Relaxed point defects in Cu2InBSe4 (I-4)

Each is one defect in a periodic cell, named by the atoms that it adds and removes. Nearby atoms may have rearranged, and its site needn't be the most stable one. Unless it was free, the lattice is the bulk crystal's, which may come from another functional.

One Cu vacancy (B8Cu15In8Se32), relaxed in r2SCAN+rVV10:
63
Lattice="-10.9721 0 0 5.486 5.486 10.7981 0 21.9441 21.5962" pbc="T T T"
Cu -5.486 0 0.001
Se -1.387 0.991 1.472
Se -6.907 1.144 1.54
Cu -0.045 2.667 2.642
Cu -2.732 2.75 5.394
Cu 2.736 2.754 5.404
In -5.486 5.486 5.409
In 0 5.486 5.399
Se -4.169 3.867 6.932
Se 1.325 3.891 6.956
B -5.464 8.225 8.111
B 0.003 8.217 8.113
Cu 2.819 5.441 8.156
Cu -2.819 5.531 8.156
Se -4.495 6.873 9.326
Se 1.157 6.911 9.272
In -2.798 8.161 10.755
In 2.811 8.174 10.841
Cu 0 10.972 10.798
Se -4.061 9.815 12.324
Se 1.45 9.835 12.313
Se -6.911 12.129 12.324
Se -1.45 12.11 12.313
Cu 0.007 8.242 13.49
B -8.217 10.975 13.483
B -2.755 10.969 13.483
Cu -0.007 13.702 13.49
Se 3.891 9.648 14.64
Se -3.891 12.297 14.64
Se -1.615 9.666 14.658
Se 1.615 12.278 14.658
Cu -2.754 13.708 16.192
Cu 2.75 13.704 16.202
In 0 16.458 16.197
Se -1.317 12.591 17.73
Se -4.18 14.843 17.736
Se 1.322 14.847 17.731
Se 4.162 12.567 17.755
Cu -2.756 16.465 18.905
Cu 2.756 16.451 18.905
B -5.489 19.213 18.911
B -0.022 19.205 18.909
Se -1.144 15.037 20.056
Se 4.349 15.008 20.081
Se -4.349 17.908 20.081
Se 1.144 17.879 20.056
Cu 0 16.458 21.596
In -2.688 19.269 21.553
In 2.675 19.257 21.639
Se -4.065 20.8 23.136
Se 1.387 20.953 23.068
Cu 0.045 19.278 24.239
B 2.739 21.922 24.283
B -2.739 21.967 24.283
Se -1.619 20.627 25.463
Se 3.875 20.622 25.462
Se -3.875 23.266 25.462
Se 1.619 23.261 25.463
In 0 21.944 26.986
Se -1.306 23.559 28.534
Se 4.164 23.555 28.529
Se -1.157 26.005 30.868
Se 4.495 26.043 30.923
